Relaxed structures from a DFT study of S at the Σ11 (113)[1-10] symmetric tilt grain boundary in bcc Mo

They can include metastable forms and reference structures, such as a clean host or a free molecule. Learned potentials proposed many of the starting structures, and made any amorphous part.

A periodic cell (Mo168), relaxed in r2SCAN with the first 24 atoms held:
168
Lattice="6.6838 7.3892 0 -6.6838 7.3892 0 0 0 27.1508" pbc="T T T"
Mo -1.114 4.393 0.204
Mo 3.342 4.393 0.204
Mo -5.57 7.175 0.159
Mo -1.114 7.175 0.159
Mo 3.342 7.175 0.159
Mo 1.114 11.782 0.204
Mo -1.114 1.754 0.411
Mo -3.342 9.143 0.411
Mo 1.114 9.143 0.411
Mo -3.342 6.43 1.465
Mo 1.114 6.43 1.465
Mo 5.57 6.43 1.465
Mo -3.342 3.718 1.669
Mo 1.114 3.717 1.669
Mo -1.114 11.107 1.669
Mo -5.57 8.432 25.178
Mo -1.114 8.432 25.178
Mo 3.342 8.432 25.178
Mo 1.114 3.627 25.896
Mo -1.114 11.016 25.896
Mo 3.342 11.016 25.896
Mo -3.342 6.364 26.037
Mo 1.114 6.364 26.037
Mo 5.57 6.364 26.037
Mo -5.568 8.523 2.287
Mo -1.113 8.522 2.291
Mo 3.342 8.523 2.287
Mo -1.114 5.729 2.757
Mo 3.341 5.726 2.753
Mo 1.115 13.116 2.754
Mo -1.115 3.087 3.085
Mo -3.341 10.473 3.094
Mo 1.113 10.473 3.093
Mo -3.34 7.803 3.662
Mo 1.114 7.803 3.662
Mo 5.571 7.808 3.656
Mo -1.113 12.448 4.149
Mo -3.341 5.062 4.153
Mo 1.114 5.061 4.152
Mo 1.119 2.427 4.574
Mo -1.113 9.807 4.586
Mo 3.341 9.817 4.574
Mo -5.566 7.108 5.08
Mo -1.113 7.106 5.093
Mo 3.341 7.108 5.079
Mo -1.112 4.431 5.555
Mo 3.344 4.425 5.555
Mo 1.114 11.813 5.554
Mo -1.112 1.769 5.985
Mo -3.339 9.145 6.013
Mo 1.113 9.145 6.013
Mo -3.336 6.456 6.503
Mo 1.111 6.456 6.504
Mo 5.572 6.456 6.482
Mo -3.339 3.77 6.977
Mo 1.115 3.77 6.977
Mo -1.112 11.149 6.971
Mo -5.562 8.482 7.434
Mo 3.337 8.482 7.433
Mo -1.112 8.462 7.476
Mo 3.346 5.763 7.934
Mo 1.114 13.152 7.935
Mo -1.112 5.787 7.995
Mo -1.112 3.133 8.39
Mo -3.34 10.489 8.4
Mo 1.117 10.491 8.4
Mo 5.572 7.859 8.794
Mo -3.329 7.797 8.866
Mo 1.105 7.798 8.866
Mo -1.112 12.482 9.327
Mo -3.354 5.104 9.377
Mo 1.129 5.104 9.378
Mo 1.127 2.489 9.804
Mo -1.111 9.819 9.807
Mo 3.335 9.879 9.804
Mo -5.564 7.127 10.201
Mo 3.342 7.127 10.2
Mo -1.112 7.138 10.425
Mo -1.111 4.474 10.92
Mo 3.462 4.419 10.996
Mo 1.001 11.808 10.997
Mo -1.11 1.85 11.165
Mo 1.149 9.149 11.174
Mo -3.371 9.151 11.175
Mo 5.572 6.542 11.446
Mo -3.413 6.315 11.612
Mo 1.192 6.315 11.611
Mo -3.355 3.755 12.314
Mo 1.134 3.756 12.315
Mo -5.567 8.444 12.452
Mo 3.347 8.445 12.451
Mo -1.11 9.621 12.555
Mo -1.11 12.14 13.113
Mo -3.219 7.684 13.636
Mo 1.003 7.681 13.637
Mo 5.575 7.645 13.703
Mo -1.11 3.005 13.77
Mo -3.411 10.41 13.832
Mo 1.191 10.408 13.832
Mo -1.113 5.636 13.858
Mo 3.235 5.665 14.127
Mo 1.228 13.054 14.127
Mo -1.108 8.376 14.924
Mo -5.543 8.352 15.019
Mo 3.325 8.351 15.018
Mo -3.307 3.677 15.251
Mo 1.085 3.678 15.252
Mo -1.109 11.038 15.373
Mo -3.316 6.294 15.797
Mo 1.093 6.294 15.797
Mo 5.573 6.276 15.86
Mo -1.11 1.653 16.333
Mo -3.335 9.046 16.314
Mo 1.116 9.044 16.315
Mo -1.11 4.316 16.664
Mo 3.321 4.325 16.694
Mo 1.143 11.713 16.695
Mo -5.56 6.984 17.226
Mo -1.111 6.984 17.204
Mo 3.339 6.984 17.227
Mo 1.11 2.33 17.719
Mo -1.11 9.707 17.714
Mo 3.354 9.719 17.718
Mo -3.331 4.983 18.148
Mo 1.108 4.982 18.149
Mo -1.112 12.376 18.174
Mo -3.339 7.681 18.648
Mo 1.116 7.68 18.647
Mo 5.573 7.682 18.659
Mo -1.111 2.982 19.13
Mo -3.341 10.366 19.128
Mo 1.118 10.366 19.128
Mo 3.34 5.648 19.578
Mo -1.112 5.651 19.566
Mo 1.12 13.039 19.578
Mo -5.568 8.342 20.062
Mo -1.112 8.343 20.055
Mo 3.343 8.342 20.062
Mo 1.112 3.648 20.545
Mo -1.111 11.034 20.548
Mo 3.348 11.037 20.545
Mo -3.338 6.33 21.023
Mo 1.113 6.329 21.023
Mo 5.572 6.331 21.031
Mo -1.112 1.642 21.51
Mo -3.341 9.032 21.509
Mo 1.117 9.032 21.509
Mo -1.114 4.307 21.97
Mo 3.342 4.308 21.968
Mo 1.116 11.697 21.969
Mo -5.567 6.985 22.428
Mo -1.114 6.984 22.422
Mo 3.342 6.985 22.426
Mo 1.115 2.312 22.938
Mo -1.114 9.702 22.936
Mo 3.342 9.701 22.938
Mo -3.342 4.938 23.382
Mo 1.114 4.94 23.382
Mo -1.113 12.327 23.384
Mo -3.341 7.695 23.83
Mo 1.113 7.695 23.829
Mo 5.57 7.697 23.832
Mo -1.114 2.977 24.47
Mo -3.342 10.365 24.47
Mo 1.113 10.365 24.472
Mo -1.113 5.622 24.767
Mo 3.342 5.621 24.766
Mo 1.114 13.012 24.767

A periodic cell (Mo168S), relaxed in r2SCAN with the first 24 atoms held:
169
Lattice="6.6838 7.3892 0 -6.6838 7.3892 0 0 0 27.1508" pbc="T T T"
Mo -1.114 4.393 0.204
Mo 3.342 4.393 0.204
Mo -5.57 7.175 0.159
Mo -1.114 7.175 0.159
Mo 3.342 7.175 0.159
Mo 1.114 11.782 0.204
Mo -1.114 1.754 0.411
Mo -3.342 9.143 0.411
Mo 1.114 9.143 0.411
Mo -3.342 6.43 1.465
Mo 1.114 6.43 1.465
Mo 5.57 6.43 1.465
Mo -3.342 3.718 1.669
Mo 1.114 3.717 1.669
Mo -1.114 11.107 1.669
Mo -5.57 8.432 25.178
Mo -1.114 8.432 25.178
Mo 3.342 8.432 25.178
Mo 1.114 3.627 25.896
Mo -1.114 11.016 25.896
Mo 3.342 11.016 25.896
Mo -3.342 6.364 26.037
Mo 1.114 6.364 26.037
Mo 5.57 6.364 26.037
Mo -5.561 8.516 2.277
Mo -1.106 8.518 2.275
Mo 3.348 8.517 2.275
Mo -1.109 5.715 2.74
Mo 3.349 5.714 2.742
Mo 1.119 13.102 2.743
Mo -1.107 3.068 3.074
Mo -3.333 10.459 3.074
Mo 1.122 10.46 3.075
Mo -3.33 7.787 3.648
Mo 1.127 7.789 3.646
Mo 5.581 7.786 3.648
Mo -3.331 5.039 4.134
Mo 1.127 5.039 4.13
Mo -1.099 12.428 4.135
Mo 1.132 2.396 4.557
Mo -1.098 9.788 4.557
Mo 3.358 9.789 4.558
Mo -5.553 7.08 5.057
Mo -1.097 7.082 5.051
Mo 3.361 7.082 5.054
Mo -1.094 4.393 5.522
Mo 3.364 4.39 5.53
Mo 1.131 11.781 5.531
Mo -1.09 1.723 5.98
Mo -3.32 9.113 5.978
Mo 1.134 9.116 5.975
Mo -3.318 6.411 6.462
Mo 1.139 6.418 6.455
Mo 5.594 6.412 6.465
Mo -3.322 3.721 6.946
Mo 1.143 3.721 6.935
Mo -1.087 11.11 6.951
Mo -5.542 8.415 7.423
Mo -1.085 8.427 7.416
Mo 3.368 8.425 7.418
Mo -1.084 5.723 7.88
Mo 3.38 5.724 7.898
Mo 1.139 13.11 7.912
Mo -1.088 3.039 8.334
Mo -3.305 10.435 8.366
Mo 1.143 10.446 8.367
Mo -3.307 7.759 8.815
Mo 1.152 7.777 8.805
Mo 5.599 7.758 8.82
Mo 1.17 5.04 9.28
Mo -3.322 5.051 9.333
Mo -1.076 12.44 9.342
Mo 1.155 2.391 9.755
Mo -1.072 9.806 9.781
Mo 3.37 9.809 9.772
Mo -5.528 7.041 10.24
Mo -1.089 7.082 10.187
Mo 3.397 7.07 10.215
Mo -1.095 4.362 10.709
Mo 3.408 4.373 10.839
Mo 1.137 11.764 10.889
Mo -1.083 1.718 11.158
Mo -3.277 9.089 11.156
Mo 1.143 9.138 11.172
Mo 1.228 6.367 11.5
Mo -3.321 6.326 11.59
Mo 5.598 6.313 11.598
Mo 1.314 3.569 12.205
Mo -3.375 3.735 12.321
Mo -1.09 11.103 12.314
Mo -5.563 8.338 12.449
Mo -1.1 8.359 12.45
Mo 3.361 8.404 12.441
S -0.315 5.137 12.743
Mo 1.094 7.596 13.745
Mo 5.555 7.609 13.741
Mo -3.385 7.652 13.743
Mo -1.134 3.007 13.769
Mo -3.321 10.394 13.782
Mo 1.113 10.361 13.789
Mo 1.114 13.021 13.929
Mo 3.332 5.648 13.99
Mo -1.356 5.814 14.597
Mo -5.608 8.426 15.047
Mo 3.302 8.388 15.029
Mo -1.144 8.456 15.075
Mo 1.109 3.738 15.277
Mo -1.122 11.12 15.258
Mo 3.284 11.082 15.287
Mo -3.467 6.347 15.949
Mo 1.1 6.33 15.933
Mo 5.545 6.308 15.883
Mo -1.148 1.722 16.33
Mo -3.38 9.117 16.353
Mo 1.084 9.096 16.359
Mo 3.316 4.36 16.677
Mo 1.069 11.734 16.692
Mo -1.159 4.35 16.762
Mo -5.615 7.04 17.267
Mo 3.32 7.028 17.256
Mo -1.157 7.06 17.331
Mo 1.083 2.386 17.741
Mo 3.31 9.755 17.741
Mo -1.144 9.769 17.761
Mo -3.384 5.015 18.203
Mo 1.086 5.021 18.195
Mo -1.144 12.409 18.171
Mo -3.38 7.732 18.696
Mo 1.087 7.725 18.692
Mo 5.542 7.72 18.673
Mo -1.142 3.009 19.157
Mo -3.368 10.407 19.152
Mo 1.084 10.402 19.156
Mo -1.141 5.683 19.617
Mo 3.322 5.68 19.596
Mo 1.081 13.068 19.602
Mo -5.598 8.377 20.089
Mo -1.139 8.384 20.11
Mo 3.318 8.372 20.087
Mo 1.094 3.674 20.57
Mo -1.136 11.065 20.57
Mo 3.317 11.059 20.572
Mo 5.549 6.356 21.042
Mo -3.365 6.358 21.052
Mo 1.094 6.357 21.051
Mo -1.133 1.666 21.525
Mo -3.361 9.059 21.536
Mo 1.097 9.057 21.537
Mo -1.132 4.33 21.991
Mo 3.326 4.332 21.986
Mo 1.095 11.72 21.986
Mo -5.586 7.005 22.44
Mo -1.128 7.003 22.447
Mo 3.329 7.004 22.439
Mo 1.101 2.333 22.953
Mo -1.127 9.723 22.957
Mo 3.329 9.721 22.953
Mo -3.354 4.953 23.398
Mo 1.104 4.955 23.397
Mo -1.126 12.344 23.396
Mo -3.351 7.711 23.844
Mo 1.106 7.711 23.845
Mo 5.561 7.71 23.843
Mo -1.119 2.985 24.476
Mo -3.348 10.375 24.482
Mo 1.109 10.376 24.482
Mo -1.118 5.63 24.777
Mo 3.338 5.63 24.776
Mo 1.11 13.018 24.776

A periodic cell (Mo167S), relaxed in r2SCAN with the first 24 atoms held:
168
Lattice="6.6838 7.3892 0 -6.6838 7.3892 0 0 0 27.1508" pbc="T T T"
Mo -1.114 4.393 0.204
Mo 3.342 4.393 0.204
Mo -5.57 7.175 0.159
Mo -1.114 7.175 0.159
Mo 3.342 7.175 0.159
Mo 1.114 11.782 0.204
Mo -1.114 1.754 0.411
Mo -3.342 9.143 0.411
Mo 1.114 9.143 0.411
Mo -3.342 6.43 1.465
Mo 1.114 6.43 1.465
Mo 5.57 6.43 1.465
Mo -3.342 3.718 1.669
Mo 1.114 3.717 1.669
Mo -1.114 11.107 1.669
Mo -5.57 8.432 25.178
Mo -1.114 8.432 25.178
Mo 3.342 8.432 25.178
Mo 1.114 3.627 25.896
Mo -1.114 11.016 25.896
Mo 3.342 11.016 25.896
Mo -3.342 6.364 26.037
Mo 1.114 6.364 26.037
Mo 5.57 6.364 26.037
Mo -5.571 8.52 2.283
Mo -1.114 8.52 2.282
Mo 3.343 8.519 2.283
Mo -1.115 5.72 2.75
Mo 3.341 5.721 2.749
Mo 1.113 13.11 2.749
Mo -1.115 3.078 3.083
Mo -3.343 10.466 3.083
Mo 1.113 10.467 3.082
Mo -3.343 7.796 3.653
Mo 1.114 7.795 3.654
Mo 5.57 7.795 3.658
Mo -3.343 5.05 4.143
Mo 1.114 5.049 4.143
Mo -1.115 12.439 4.143
Mo 1.115 2.41 4.57
Mo -1.114 9.8 4.567
Mo 3.343 9.799 4.568
Mo -5.57 7.094 5.069
Mo -1.114 7.095 5.064
Mo 3.342 7.094 5.069
Mo -1.114 4.407 5.545
Mo 3.343 4.408 5.542
Mo 1.112 11.797 5.544
Mo -1.113 1.742 5.991
Mo -3.343 9.132 5.991
Mo 1.114 9.132 5.987
Mo -3.343 6.437 6.475
Mo 1.117 6.433 6.476
Mo 5.571 6.434 6.481
Mo -3.343 3.744 6.96
Mo 1.115 3.743 6.965
Mo -1.114 11.134 6.962
Mo -5.573 8.449 7.444
Mo -1.115 8.448 7.435
Mo 3.347 8.448 7.44
Mo 3.345 5.746 7.925
Mo -1.115 5.752 7.911
Mo 1.113 13.137 7.925
Mo -1.111 3.086 8.394
Mo -3.338 10.469 8.378
Mo 1.11 10.467 8.378
Mo -3.344 7.789 8.838
Mo 1.11 7.791 8.826
Mo 5.573 7.794 8.841
Mo -3.349 5.068 9.332
Mo 1.124 5.075 9.348
Mo -1.118 12.471 9.356
Mo 1.129 2.437 9.799
Mo -1.116 9.829 9.786
Mo 3.33 9.817 9.78
Mo -1.11 7.07 10.237
Mo -5.56 7.08 10.255
Mo 3.338 7.083 10.254
Mo -1.093 4.399 10.803
Mo 3.36 4.411 10.876
Mo 1.09 11.801 10.859
Mo -1.119 1.779 11.193
Mo 1.104 9.142 11.166
Mo -3.332 9.16 11.173
Mo -3.349 6.356 11.581
Mo 1.146 6.361 11.58
Mo 5.567 6.367 11.611
Mo 3.251 11.121 12.229
Mo 1.146 3.761 12.296
Mo -1.109 11.155 12.311
Mo -5.544 8.423 12.464
Mo -1.09 8.445 12.451
Mo 3.337 8.415 12.463
Mo -3.284 7.631 13.748
Mo 1.134 7.627 13.747
Mo 5.577 7.647 13.734
Mo -1.045 3.091 13.767
S -2.289 5.248 13.757
Mo -3.32 10.385 13.772
Mo 1.072 10.382 13.773
Mo 3.36 5.614 13.915
Mo 1.04 13.043 14.011
Mo -5.543 8.386 15.035
Mo 3.339 8.381 15.034
Mo -1.088 8.384 15.063
Mo 1.136 3.7 15.248
Mo -1.116 11.068 15.247
Mo 3.278 11.074 15.295
Mo -3.341 6.302 15.916
Mo 1.135 6.301 15.91
Mo 5.565 6.3 15.853
Mo -1.12 1.705 16.32
Mo -3.336 9.087 16.348
Mo 1.112 9.077 16.348
Mo -1.093 4.335 16.725
Mo 3.356 4.331 16.667
Mo 1.098 11.725 16.674
Mo -5.566 7.005 17.234
Mo 3.336 7.006 17.233
Mo -1.105 6.999 17.274
Mo 1.125 2.354 17.726
Mo -1.113 9.743 17.743
Mo 3.335 9.739 17.737
Mo -3.349 4.993 18.182
Mo 1.125 4.997 18.167
Mo -1.118 12.394 18.152
Mo -3.347 7.704 18.674
Mo 1.117 7.707 18.683
Mo 5.571 7.708 18.661
Mo -1.111 3.004 19.125
Mo -3.339 10.388 19.143
Mo 1.112 10.388 19.142
Mo -1.113 5.668 19.602
Mo 3.345 5.662 19.583
Mo 1.112 13.053 19.581
Mo -5.575 8.36 20.065
Mo -1.114 8.361 20.08
Mo 3.35 8.36 20.067
Mo 1.115 3.658 20.555
Mo 3.342 11.049 20.559
Mo -1.113 11.052 20.556
Mo -3.345 6.346 21.038
Mo 1.117 6.343 21.037
Mo 5.57 6.342 21.029
Mo -1.113 1.655 21.523
Mo -3.341 9.046 21.523
Mo 1.115 9.046 21.526
Mo -1.114 4.316 21.973
Mo 3.343 4.32 21.976
Mo 1.113 11.709 21.976
Mo -5.57 6.993 22.43
Mo -1.113 6.994 22.439
Mo 3.343 6.993 22.431
Mo 1.115 2.321 22.94
Mo -1.114 9.712 22.945
Mo 3.344 9.711 22.942
Mo -3.343 4.946 23.39
Mo 1.115 4.945 23.39
Mo -1.114 12.337 23.389
Mo -3.343 7.704 23.837
Mo 1.115 7.703 23.836
Mo 5.57 7.702 23.832
Mo -1.114 2.982 24.477
Mo -3.342 10.37 24.476
Mo 1.114 10.37 24.477
Mo -1.113 5.626 24.769
Mo 3.343 5.627 24.77
Mo 1.115 13.016 24.77

A slab (Mo167S), relaxed in r2SCAN with the first 24 atoms held:
168
Lattice="6.6838 7.3892 0 -6.6838 7.3892 0 0 0 38.97" pbc="T T F"
Mo -5.569 8.437 18.043
Mo -1.113 8.437 18.043
Mo 3.343 8.437 18.043
Mo 1.115 3.625 18.766
Mo -1.113 11.015 18.766
Mo 3.343 11.015 18.766
Mo -3.341 6.361 18.899
Mo 1.115 6.361 18.899
Mo 5.571 6.361 18.899
Mo -1.113 4.411 20.211
Mo 3.343 4.411 20.211
Mo -5.569 7.198 20.186
Mo -1.113 7.197 20.186
Mo 3.343 7.198 20.186
Mo 1.115 11.8 20.211
Mo -1.113 1.77 20.384
Mo -3.341 9.159 20.384
Mo 1.115 9.159 20.384
Mo -3.341 6.44 21.475
Mo 1.115 6.44 21.475
Mo 5.571 6.44 21.475
Mo -3.341 3.725 21.682
Mo 1.115 3.724 21.682
Mo -1.113 11.114 21.682
Mo -3.348 7.712 6.514
Mo 1.108 7.712 6.514
Mo 5.564 7.712 6.514
Mo -1.12 2.885 6.934
Mo -3.348 10.275 6.934
Mo 1.108 10.275 6.934
Mo -1.119 5.585 7.367
Mo 3.337 5.585 7.367
Mo 1.109 12.974 7.367
Mo -5.575 8.311 7.7
Mo -1.119 8.311 7.7
Mo 3.337 8.312 7.7
Mo 1.11 3.606 8.157
Mo -1.118 10.995 8.157
Mo 3.338 10.995 8.157
Mo -3.346 6.336 8.605
Mo 1.11 6.336 8.605
Mo 5.566 6.336 8.605
Mo -1.117 1.677 9.158
Mo -3.345 9.066 9.158
Mo 1.111 9.066 9.158
Mo -1.116 4.358 9.606
Mo 3.34 4.358 9.606
Mo 1.112 11.748 9.606
Mo -5.573 7.03 10.103
Mo -1.117 7.03 10.103
Mo 3.339 7.03 10.103
Mo 1.111 2.312 10.553
Mo -1.117 9.701 10.553
Mo 3.339 9.701 10.553
Mo -3.345 4.987 11.036
Mo 1.111 4.987 11.036
Mo -1.117 12.376 11.036
Mo -3.345 7.668 11.516
Mo 1.111 7.668 11.516
Mo 5.567 7.668 11.516
Mo -1.117 2.973 12.008
Mo -3.344 10.363 12.008
Mo 1.111 10.363 12.008
Mo -1.117 5.653 12.465
Mo 3.339 5.653 12.465
Mo 1.111 13.042 12.465
Mo -5.572 8.35 12.944
Mo -1.116 8.35 12.944
Mo 3.34 8.35 12.944
Mo 1.112 3.641 13.401
Mo -1.116 11.03 13.401
Mo 3.34 11.03 13.401
Mo -3.343 6.334 13.88
Mo 1.113 6.334 13.88
Mo 5.568 6.334 13.88
Mo -1.115 1.643 14.368
Mo -3.343 9.033 14.368
Mo 1.113 9.033 14.368
Mo -1.115 4.315 14.842
Mo 3.34 4.314 14.842
Mo 1.112 11.704 14.842
Mo -5.571 6.993 15.294
Mo -1.115 6.993 15.294
Mo 3.341 6.993 15.294
Mo 1.114 2.317 15.811
Mo -1.114 9.707 15.811
Mo 3.341 9.707 15.811
Mo -3.343 4.937 16.244
Mo 1.113 4.938 16.244
Mo -1.115 12.327 16.244
Mo -3.343 7.692 16.695
Mo 1.113 7.692 16.694
Mo 5.569 7.692 16.695
Mo -1.115 2.975 17.334
Mo -3.343 10.365 17.335
Mo 1.113 10.364 17.334
Mo -1.114 5.624 17.643
Mo 3.342 5.624 17.642
Mo 1.114 13.013 17.642
Mo -5.568 8.525 22.317
Mo -1.114 8.529 22.31
Mo 3.346 8.528 22.311
Mo -1.113 5.726 22.773
Mo 3.341 5.726 22.773
Mo 1.114 13.119 22.767
Mo -1.112 3.087 23.094
Mo -3.342 10.477 23.095
Mo 1.115 10.477 23.098
Mo -3.341 7.81 23.678
Mo 1.115 7.812 23.671
Mo 5.571 7.809 23.678
Mo -3.339 5.069 24.16
Mo 1.115 5.065 24.163
Mo -1.113 12.458 24.16
Mo 1.116 2.425 24.596
Mo -1.115 9.814 24.59
Mo 3.346 9.813 24.59
Mo -5.568 7.109 25.107
Mo -1.113 7.112 25.096
Mo 3.344 7.111 25.096
Mo -1.11 4.417 25.575
Mo 3.34 4.417 25.575
Mo 1.115 11.809 25.556
Mo -1.113 1.755 26.018
Mo -3.34 9.144 26.019
Mo 1.116 9.141 26.008
Mo -3.343 6.445 26.496
Mo 5.573 6.446 26.496
Mo 1.116 6.455 26.482
Mo -3.343 3.763 26.971
Mo 1.116 3.755 26.993
Mo -1.11 11.153 26.971
Mo -5.569 8.455 27.466
Mo -1.115 8.459 27.457
Mo 3.347 8.459 27.457
Mo -1.108 5.779 27.938
Mo 3.34 5.779 27.939
Mo 1.116 13.171 27.957
Mo -1.109 3.097 28.419
Mo -3.343 10.486 28.419
Mo 1.116 10.505 28.394
Mo -3.332 7.832 28.882
Mo 1.116 7.831 28.868
Mo 5.565 7.833 28.881
Mo 1.115 5.161 29.342
Mo -3.333 5.152 29.369
Mo -1.12 12.541 29.369
Mo -1.106 9.865 29.81
Mo 3.338 9.864 29.809
Mo 1.116 2.448 29.851
Mo -5.568 7.084 30.339
Mo -1.107 7.132 30.359
Mo 3.337 7.133 30.359
Mo -1.116 4.437 30.798
Mo 3.347 4.437 30.799
Mo 1.115 11.79 30.819
Mo -1.144 1.701 31.268
Mo -3.31 9.091 31.267
Mo 1.116 9.13 31.256
Mo -3.308 6.337 31.609
Mo 5.541 6.335 31.607
Mo 1.116 6.407 31.619
Mo -3.341 3.693 32.029
Mo 1.116 3.784 31.971
Mo -1.113 11.081 32.031
S 1.116 1.269 32.311
Mo -1.114 8.522 32.449
Mo 3.347 8.524 32.45

A slab (Mo168S), relaxed in r2SCAN with the first 24 atoms held:
169
Lattice="6.6838 7.3892 0 -6.6838 7.3892 0 0 0 38.97" pbc="T T F"
Mo -5.569 8.437 18.043
Mo -1.113 8.437 18.043
Mo 3.343 8.437 18.043
Mo 1.115 3.625 18.766
Mo -1.113 11.015 18.766
Mo 3.343 11.015 18.766
Mo -3.341 6.361 18.899
Mo 1.115 6.361 18.899
Mo 5.571 6.361 18.899
Mo -1.113 4.411 20.211
Mo 3.343 4.411 20.211
Mo -5.569 7.198 20.186
Mo -1.113 7.197 20.186
Mo 3.343 7.198 20.186
Mo 1.115 11.8 20.211
Mo -1.113 1.77 20.384
Mo -3.341 9.159 20.384
Mo 1.115 9.159 20.384
Mo -3.341 6.44 21.475
Mo 1.115 6.44 21.475
Mo 5.571 6.44 21.475
Mo -3.341 3.725 21.682
Mo 1.115 3.724 21.682
Mo -1.113 11.114 21.682
Mo -3.344 7.728 6.513
Mo 1.112 7.728 6.513
Mo 5.568 7.728 6.513
Mo -1.115 2.901 6.933
Mo -3.343 10.29 6.933
Mo 1.113 10.29 6.933
Mo -1.115 5.6 7.366
Mo 3.341 5.6 7.366
Mo 1.113 12.989 7.366
Mo -5.57 8.326 7.699
Mo -1.114 8.326 7.699
Mo 3.342 8.326 7.699
Mo 1.114 3.62 8.157
Mo -1.114 11.009 8.157
Mo 3.342 11.01 8.157
Mo -3.342 6.35 8.604
Mo 1.114 6.35 8.604
Mo 5.57 6.35 8.604
Mo -1.113 1.691 9.157
Mo -3.341 9.08 9.157
Mo 1.115 9.08 9.157
Mo -1.112 4.372 9.605
Mo 3.344 4.372 9.605
Mo 1.116 11.761 9.605
Mo -5.569 7.043 10.102
Mo -1.113 7.043 10.102
Mo 3.343 7.043 10.102
Mo 1.115 2.324 10.552
Mo -1.113 9.714 10.552
Mo 3.343 9.713 10.552
Mo -3.341 4.999 11.035
Mo 1.115 4.999 11.035
Mo -1.113 12.388 11.035
Mo -3.342 7.679 11.515
Mo 1.114 7.679 11.515
Mo 5.57 7.679 11.515
Mo -1.113 2.984 12.008
Mo -3.341 10.374 12.008
Mo 1.115 10.374 12.008
Mo -1.114 5.663 12.465
Mo 3.342 5.663 12.465
Mo 1.114 13.053 12.465
Mo -5.569 8.359 12.944
Mo -1.113 8.359 12.944
Mo 3.343 8.359 12.944
Mo 1.115 3.65 13.4
Mo -1.113 11.039 13.4
Mo 3.342 11.039 13.4
Mo -3.341 6.343 13.88
Mo 1.115 6.343 13.88
Mo 5.571 6.343 13.88
Mo -1.113 1.651 14.368
Mo -3.341 9.04 14.368
Mo 1.115 9.04 14.368
Mo -1.113 4.321 14.841
Mo 3.342 4.321 14.841
Mo 1.114 11.711 14.841
Mo -5.569 6.999 15.293
Mo -1.113 6.999 15.293
Mo 3.343 6.999 15.293
Mo 1.115 2.323 15.811
Mo -1.113 9.712 15.811
Mo 3.343 9.712 15.811
Mo -3.342 4.942 16.243
Mo 1.114 4.943 16.243
Mo -1.114 12.332 16.243
Mo -3.341 7.696 16.695
Mo 1.114 7.697 16.695
Mo 5.57 7.697 16.695
Mo -1.114 2.978 17.334
Mo -3.342 10.368 17.334
Mo 1.114 10.368 17.334
Mo -1.113 5.626 17.642
Mo 3.343 5.627 17.642
Mo 1.115 13.015 17.642
Mo -5.568 8.527 22.313
Mo -1.112 8.527 22.313
Mo 3.344 8.526 22.314
Mo -1.112 5.726 22.773
Mo 3.342 5.727 22.773
Mo 1.114 13.116 22.773
Mo -1.112 3.088 23.096
Mo -3.341 10.476 23.096
Mo 1.114 10.477 23.096
Mo -3.341 7.813 23.674
Mo 1.115 7.811 23.677
Mo 5.571 7.811 23.676
Mo -3.341 5.069 24.162
Mo 1.116 5.068 24.161
Mo -1.113 12.457 24.161
Mo 1.117 2.426 24.594
Mo -1.113 9.816 24.593
Mo 3.344 9.816 24.591
Mo -5.567 7.113 25.101
Mo -1.113 7.113 25.1
Mo 3.344 7.11 25.1
Mo -1.112 4.419 25.574
Mo 3.342 4.419 25.578
Mo 1.114 11.808 25.574
Mo -1.111 1.755 26.015
Mo -3.34 9.145 26.022
Mo 1.116 9.145 26.015
Mo 1.115 6.448 26.493
Mo 5.573 6.449 26.493
Mo -3.34 6.453 26.48
Mo -3.34 3.765 26.974
Mo 1.114 3.764 26.976
Mo -1.11 11.153 26.976
Mo -5.564 8.457 27.462
Mo -1.115 8.457 27.462
Mo 3.344 8.458 27.46
Mo -1.114 5.776 27.945
Mo 3.344 5.772 27.945
Mo 1.118 13.165 27.945
Mo -1.108 3.102 28.413
Mo -3.34 10.487 28.428
Mo 1.112 10.491 28.413
Mo -3.339 7.815 28.895
Mo 1.12 7.828 28.868
Mo 5.57 7.827 28.868
Mo -3.34 5.136 29.334
Mo 1.115 5.154 29.363
Mo -1.111 12.543 29.363
Mo 1.103 2.469 29.835
Mo -1.098 9.859 29.834
Mo 3.344 9.86 29.817
Mo -5.565 7.127 30.351
Mo -1.116 7.127 30.351
Mo 3.343 7.119 30.367
Mo -1.121 4.415 30.807
Mo 3.343 4.408 30.819
Mo 1.124 11.804 30.808
Mo -1.168 1.717 31.26
Mo -3.34 9.147 31.274
Mo 1.17 9.108 31.261
Mo 1.097 6.41 31.612
Mo 5.591 6.409 31.612
Mo -3.339 6.371 31.704
Mo -3.34 3.745 32.031
Mo 1.084 3.702 32.031
Mo -1.083 11.093 32.032
Mo -5.525 8.471 32.477
Mo -1.157 8.475 32.477
Mo 3.343 8.482 32.461
S -3.341 8.04 33.568
